Relaxed structures from a DFT study of interstitial O near the interface of amorphous HfO2 on amorphous In3GaZn2O8

They can include metastable forms and reference structures, such as a clean host or a free molecule. Learned potentials proposed many of the starting structures, and made any amorphous part.

A periodic cell (Ga20Hf80In60O321Zn40, charge -1, net moment 1 μB), relaxed in HSE06:
521
Lattice="11 11 0 -11 11 0 0 0 26.6804" pbc="T T T"
O 4.332 5.785 0.326
In 1.713 9.244 0.258
O 4.342 16.78 0.331
In 1.715 20.24 0.265
O -5.963 11.032 0.53
O 5.043 11.029 0.522
O -7.524 8.288 0.72
O 3.47 8.29 0.719
Ga 0.837 15.075 0.748
Ga 0.83 4.078 0.753
O -0.493 5.399 0.922
O -0.487 16.396 0.922
In -1.364 1.826 0.955
In -1.352 12.821 0.95
O 0.397 7.794 1.116
Zn -5.935 12.889 1.104
Zn 5.075 12.885 1.102
O 0.401 18.791 1.122
O -3.968 5.308 1.434
Zn -4.101 7.397 1.422
Zn 6.902 7.394 1.414
O -3.966 16.31 1.427
O -3.576 9.675 1.465
O 7.425 9.676 1.474
O -2.149 7.358 1.567
O -2.145 18.359 1.575
In -1.391 9.398 1.79
In -1.393 20.4 1.794
O 0.603 2.59 1.914
O 0.699 10.223 1.893
In -9.095 11.944 1.926
In 1.914 11.946 1.915
O 0.606 13.587 1.908
O 0.697 21.218 1.897
O 1.936 5.07 1.966
In -6.149 9.523 1.958
In 4.856 9.522 1.951
O 1.942 16.064 1.966
In 3.657 6.533 2.105
In 3.662 17.528 2.11
Zn -3.784 11.419 2.293
Zn 7.218 11.418 2.31
In -2.103 5.279 2.361
Ga 0.727 6.466 2.397
O -7.44 13.156 2.436
O 3.566 13.16 2.432
Zn -5.068 15.136 2.432
Zn 5.937 15.135 2.45
In -2.101 16.277 2.355
Ga 0.731 17.459 2.398
O -1.765 11.414 2.478
O 9.236 11.415 2.486
O -4.551 13.292 2.506
O 6.449 13.29 2.517
O -1.824 3.216 2.777
O -5.622 7.632 2.762
O 5.378 7.63 2.756
O -1.819 14.216 2.772
O -7.891 10.412 2.922
O 3.113 10.415 2.915
Zn 3.022 3.825 3.268
O 2.112 7.369 3.259
Zn 3.026 14.822 3.279
O 2.115 18.364 3.26
O 4.605 5.042 3.438
O 4.608 16.043 3.45
O -5.236 10.714 3.546
O 5.765 10.71 3.549
O -0.51 5.991 3.657
In 1.523 9.262 3.685
O -0.506 16.98 3.659
In 1.52 20.255 3.689
Zn 4.204 11.847 3.848
O -0.754 9.106 3.881
Zn -6.799 11.846 3.852
O -0.754 20.104 3.887
In 0.006 3.349 4.009
Zn -3.23 13.449 3.965
Zn 7.769 13.452 3.981
In 0.006 14.358 4.008
O -3.107 5.635 4.25
O -3.104 16.636 4.242
O 0.651 1.283 4.321
O 0.647 12.29 4.316
In -1.068 11.122 4.525
In 9.931 11.121 4.532
In -5.24 6.587 4.675
In 5.759 6.588 4.66
In -1.773 7.398 4.679
In -1.773 18.394 4.678
O 1.849 4.001 4.755
O 1.852 15.001 4.766
O -3.731 8.109 4.866
O 7.269 8.106 4.869
O -3 11.687 4.936
O 7.998 11.687 4.948
In -4.382 9.947 5.319
In 6.618 9.944 5.325
O -7.54 12.309 5.515
O 3.453 12.319 5.505
O -1.194 3.683 5.644
O -1.202 14.677 5.642
O 3.818 6.912 5.661
O -9.172 9.303 5.736
O 1.829 9.306 5.732
O -3.935 14.102 5.677
O 7.069 14.107 5.694
O 3.816 17.908 5.672
Ga -2.906 4.665 5.865
Ga -2.912 15.661 5.853
In 2.596 5.265 6.221
In 2.601 16.256 6.244
O -6.273 9.708 6.318
O 4.723 9.716 6.312
In -9.482 12.095 6.264
In 1.511 12.104 6.257
O -4.688 16.521 6.348
O -4.674 5.537 6.372
Ga -7.666 8.473 6.507
Ga 3.335 8.475 6.502
O -0.369 11.012 6.535
O 10.635 11.007 6.538
O -1.095 7.906 6.558
O -1.105 18.903 6.562
Ga -6.748 11.401 6.926
Ga 4.243 11.409 6.914
In -3.374 12.432 6.944
Zn -5.494 14.595 6.871
Zn 5.514 14.608 6.895
Zn 0.314 9.158 6.988
In 7.616 12.426 6.963
Zn 0.311 20.15 6.988
O -3.57 10.369 7.196
O 7.428 10.359 7.205
O -5.434 12.572 7.394
O 5.557 12.574 7.394
O 3.832 4.258 7.487
O -2.178 5.301 7.462
O 1.017 5.504 7.486
O 3.849 15.283 7.521
O -2.193 16.301 7.452
O 1.006 16.503 7.489
In -0.421 3.956 7.672
In -0.437 14.958 7.669
O 0.847 2.229 7.923
O -8.273 11.267 7.917
O 2.719 11.275 7.905
O 0.838 13.236 7.917
Ga -1.834 7.03 7.956
Ga -1.852 18.028 7.956
O -1.916 2.292 8.07
O -1.927 13.293 8.08
Zn -4.607 6.061 8.202
O 2.807 8.106 8.227
Zn -4.631 17.043 8.173
O 2.795 19.114 8.233
In -0.701 11.559 8.582
In 10.295 11.55 8.579
O 7.533 7.547 8.74
O -3.435 7.561 8.753
O -4.668 15.069 8.801
O 6.358 15.076 8.811
O 0.475 9.748 8.875
O 0.471 20.739 8.875
Zn 1.477 6.71 8.985
Zn 1.465 17.731 8.977
In -3.964 9.653 9.077
In 7.026 9.659 9.092
O -0.593 7.003 9.314
Zn 2.145 12.93 9.343
O -0.609 17.992 9.317
Zn -5.568 12.326 9.411
Zn 5.431 12.313 9.416
Zn -8.875 12.915 9.368
In 4.304 4.452 9.536
In -8.387 9.769 9.539
In 2.611 9.77 9.526
O -5.968 10.399 9.556
O 5.002 10.384 9.563
In 4.35 15.476 9.578
In -2.961 3.349 9.748
O -1.96 10.033 9.731
O 7.302 12.219 9.705
O -0.956 4.217 9.787
O 5.266 6.408 9.825
O 9.036 10.006 9.75
O -3.705 12.255 9.754
In -2.994 14.343 9.772
O -0.983 15.22 9.787
O -5.67 6.426 9.869
O -7.012 13.444 9.89
O 4 13.457 9.864
O 2.666 5.627 10.24
O 2.699 16.711 10.202
Ga -0.494 8.788 10.291
Ga -0.504 19.773 10.282
O -0.576 1.155 10.532
O -0.575 12.165 10.544
O 1.353 7.993 10.69
O -8.694 11.432 10.744
O 2.339 11.448 10.732
O 1.293 19.018 10.737
Ga -1.182 5.892 10.809
Ga -1.231 16.87 10.812
In 6.998 7.049 10.979
In -3.924 7.094 11.049
In 3.781 7.156 11.137
O 1.656 13.981 11.125
O 1.657 2.941 11.18
O -2.968 5.27 11.175
In -7.156 7.191 11.171
O -4.327 9.112 11.152
O 6.622 9.066 11.151
O -3.028 16.239 11.15
In -2.483 11.538 11.263
In 8.51 11.558 11.257
O -1.786 7.668 11.399
O -1.859 18.626 11.363
O 3.563 9.128 11.531
O -7.402 9.161 11.502
Ga -5.82 10.142 11.53
Ga 5.142 10.132 11.532
In -0.387 14.006 11.546
In -0.384 2.99 11.574
O -2.489 2.687 11.753
O -2.482 13.692 11.803
Zn -10.241 11.334 11.867
Zn 0.801 11.389 11.865
In -7.445 12.911 11.926
In 3.574 12.949 11.902
O 4.092 15.116 12.012
In 2.042 15.837 11.999
O 4.037 4.057 12.12
In 2.032 4.767 12.1
O -0.124 9.675 12.063
O -0.208 20.646 12.136
O -0.12 5.142 12.169
O -5.559 11.895 12.231
O 5.426 11.889 12.2
O -0.167 16.143 12.193
O 5.437 6.732 12.55
O -5.518 6.763 12.57
In 1.381 8.3 12.767
In 1.265 19.216 12.826
Zn -2.955 4.192 12.901
Zn -3.014 15.198 12.921
O 8.059 10.705 13.038
O 2.669 6.589 13.144
O -2.84 10.7 13.087
O 2.713 17.632 13.104
In -1.859 19.757 13.131
O -0.173 1.487 13.161
O -0.133 12.542 13.19
Ga 4.938 5.102 13.297
In -1.703 8.783 13.256
Ga 4.986 16.104 13.251
O 2.615 12.065 13.545
O 5.159 9.876 13.648
O -8.372 11.967 13.556
O -5.755 9.865 13.669
O -0.19 7.33 13.775
O -4.682 15.039 13.821
O 1.492 15.05 13.832
O 6.382 15.066 13.78
O -0.314 18.346 13.891
O 1.283 3.884 13.956
Zn -5.067 8.068 14.007
Zn 5.826 8.071 13.961
O -3.211 7.726 14.106
O 7.685 7.924 14.207
Hf 6.355 11.404 14.207
Hf -4.62 11.463 14.207
Zn -7.607 10.317 14.307
Zn 3.363 10.418 14.348
O -1.815 4.552 14.426
Hf -0.007 5.481 14.393
Hf -0.061 16.364 14.438
Zn -1.214 11.502 14.49
O -2.082 15.915 14.451
Hf 1.239 13.22 14.642
Hf 1.201 1.978 14.689
O 2.208 8.803 14.672
Zn 9.773 11.724 14.705
O 2.218 19.74 14.661
O 4.31 5.338 15.042
O -0.464 9.67 15.036
O 4.331 16.294 14.99
O -5.801 12.915 15.137
O 5.197 12.914 15.087
O -2.897 11.764 15.328
Hf 3.135 17.972 15.339
Hf 3.116 7.031 15.393
O -10.503 10.938 15.4
O 8.061 11.43 15.412
O -0.355 14.303 15.361
Zn -2.726 17.681 15.487
Zn -2.701 6.689 15.585
O -0.545 2.434 15.658
O -6.111 7.977 15.666
O 4.881 7.995 15.672
O 0.45 11.556 15.717
O 1.495 5.887 15.837
Hf -5.226 14.914 15.804
Hf 5.819 14.878 15.759
O 1.489 16.887 15.841
O 5.81 10.749 16.16
O -5.029 10.762 16.18
O -8.541 13.317 16.245
O 2.49 13.47 16.226
O -0.986 5.921 16.255
O -7.836 10.674 16.269
O 2.995 10.758 16.266
O -1.003 16.975 16.343
Hf -1.745 3.843 16.45
O -4.051 5.43 16.388
O 7.484 13.794 16.382
O -4.041 16.438 16.433
Hf 1.121 9.824 16.519
O -3.588 13.881 16.495
Hf -1.86 15.011 16.507
Hf -9.611 9.719 16.677
Hf 4.294 12.195 16.83
Hf -6.666 12.186 16.865
O -3.378 7.918 17.072
O 7.634 7.918 17.089
Hf -5.193 8.929 17.205
Hf 5.821 8.941 17.194
O 2.501 7.767 17.309
Hf 7.778 11.923 17.33
Hf -3.225 11.95 17.279
O 4.7 14.387 17.349
O 2.501 18.826 17.273
O -0.219 8.259 17.44
O -6.413 14.411 17.36
O -0.183 19.311 17.39
O 0.149 4.098 17.606
Hf 0.656 6.412 17.659
O -1.577 10.678 17.66
O 9.466 10.689 17.678
O 0.122 15.147 17.705
Hf 0.639 17.417 17.652
Hf 2.036 3.307 17.909
Hf 1.994 14.337 17.928
O -1.691 13.118 18.13
O -1.744 2.084 18.235
O -2.37 4.646 18.228
O -5.059 12.279 18.324
O 5.929 12.259 18.312
O -2.391 15.704 18.32
Hf -1.956 19.807 18.333
Hf -3.931 6.005 18.351
O -5.7 7.387 18.436
O 5.291 7.403 18.426
Hf -1.984 8.795 18.353
O 1.214 10.642 18.435
Hf -3.956 17.073 18.377
O -6.513 9.906 18.522
O 4.477 9.902 18.505
O -3.801 10.003 18.544
O 7.216 10.032 18.512
O -9.694 10.677 18.47
O 2.18 5.164 18.741
O -7.634 12.868 18.687
O 3.352 12.892 18.659
O 2.198 16.195 18.734
O 0.912 2.137 19.138
O 0.912 13.112 19.134
Hf -0.502 0.564 19.223
Hf -0.521 11.56 19.189
Hf 3.555 8.152 19.319
O -5.054 15.831 19.338
Hf -0.939 3.678 19.438
Hf -7.385 8.149 19.39
Hf -5.766 14.007 19.446
Hf 5.231 13.984 19.43
O 5.979 15.802 19.356
O -0.321 5.857 19.519
O -2.665 7.171 19.503
Hf -0.954 14.686 19.458
O -0.313 16.915 19.547
O -2.666 18.22 19.528
O 1.463 7.707 19.748
O 1.511 18.735 19.769
O -1.023 9.494 20.011
Hf -5.103 10.698 20.032
Hf 5.887 10.7 20.024
Hf 2.474 11.667 20.049
O -0.97 20.492 19.993
Hf -8.498 11.677 20.101
O 6.815 13.421 20.504
O -4.169 13.473 20.505
Hf 1.522 5.78 20.643
Hf 1.529 16.792 20.644
O -1.166 1.935 20.698
O -2.28 4.486 20.747
O 3.607 6.599 20.653
O 2.697 9.703 20.701
O -6.479 12.047 20.736
O 4.497 12.037 20.706
O -1.18 12.938 20.67
O 3.628 17.576 20.672
O -8.279 9.719 20.754
O -2.254 15.508 20.797
O -5.928 9.035 20.908
O 5.071 9.053 20.902
O -10.358 11.19 21.006
O 0.624 11.182 20.982
O 0.502 14.984 21.028
O 0.483 3.988 21.053
Hf -1.706 6.335 21.142
O 4.291 14.685 21.148
Hf -1.699 17.366 21.15
Hf 0.687 9.075 21.172
O -6.709 14.694 21.151
Hf 0.707 20.083 21.199
O 7.322 10.647 21.376
O -3.694 10.658 21.403
O -8.699 12.927 21.728
O 2.293 12.904 21.7
O 0.095 6.978 21.891
O 0.107 17.994 21.911
Hf -3.532 14.506 22.006
Hf 7.467 14.478 21.984
Hf 0.317 2.147 22.075
O -2.966 7.611 22.097
Hf 0.314 13.133 22.052
O -2.96 18.627 22.119
Hf 4.385 5.51 22.209
Hf 4.391 16.484 22.225
O -4.593 5.207 22.391
O -4.597 16.231 22.39
O 2.259 5.643 22.54
O 2.258 16.64 22.544
Hf -7.093 9.141 22.598
Hf 3.898 9.136 22.563
Hf 4.14 13.138 22.635
Hf -2.79 9.524 22.656
Hf 8.202 9.542 22.669
Hf -6.85 13.158 22.655
O 1.953 8.569 22.804
O -0.777 9.402 22.797
O 1.968 19.569 22.833
O -0.782 20.418 22.802
O -2.146 5.375 23.087
O -6.798 11.039 23.126
O 4.206 11.027 23.108
O -2.151 16.388 23.113
O -2.122 2.624 23.273
O -6.196 7.374 23.278
O 4.788 7.38 23.269
O -4.812 13.365 23.267
O 6.182 13.354 23.256
O -2.113 13.621 23.27
O 4.04 4.065 23.631
O 4.031 15.043 23.635
O 0.602 0.68 23.727
O 0.592 11.678 23.709
O 0.414 3.247 23.819
Hf -3.741 6.59 23.798
Hf 1.345 6.88 23.817
O 0.419 14.242 23.799
Hf -3.739 17.604 23.811
Hf 1.347 17.873 23.826
O -2.384 10.914 24.246
O -3.714 8.651 24.263
O 7.272 8.665 24.273
O 8.615 10.927 24.255
Hf -1.287 4.218 24.544
O 3.198 12.815 24.543
Hf -1.275 15.209 24.538
O -7.788 12.837 24.567
Hf -0.487 10.252 24.68
Hf -3.46 12.705 24.67
Hf 7.528 12.712 24.673
Hf -0.49 21.257 24.691
O 3.735 9.207 24.844
O -0.069 5.918 24.906
O -7.247 9.208 24.852
O -4.862 11.2 24.946
O 6.134 11.201 24.939
O -0.069 16.914 24.914
O -5.246 5.802 25.004
O 5.753 5.816 25.007
O 2.805 6.32 25.047
O 2.812 17.314 25.051
O 0.59 8.513 25.237
Hf 1.17 12.907 25.243
O 0.586 19.514 25.244
Hf 1.168 1.912 25.26
Hf -6.871 11.125 25.264
Hf 4.126 11.117 25.251
O -2.963 3.515 25.484
O -2.592 6.26 25.488
O -2.958 14.515 25.477
O -2.602 17.285 25.508
Hf 3.851 4.351 25.598
Hf -6.507 7.399 25.59
Hf 4.484 7.405 25.587
Hf 3.856 15.347 25.6
Hf -3.697 9.898 26.071
Hf 7.295 9.907 26.08
O -0.153 0.585 26.195
O -0.408 3.133 26.212
O -1.697 9.157 26.216
O -0.147 11.579 26.182
O -0.4 14.13 26.203
O -1.7 20.163 26.223
O 2.161 3.524 26.276
Zn -4.235 4.697 26.309
O 2.166 14.516 26.268
Zn -4.232 15.699 26.3
Hf -0.976 7.114 26.36
O -5.734 14.205 26.41
O 5.269 14.191 26.398
Hf -0.976 18.116 26.365
O -8.624 11.295 26.504
O 2.38 11.298 26.5
O -4.951 8.309 26.554
O 6.035 8.319 26.563
O -3.039 11.97 26.624
O 7.949 11.975 26.631
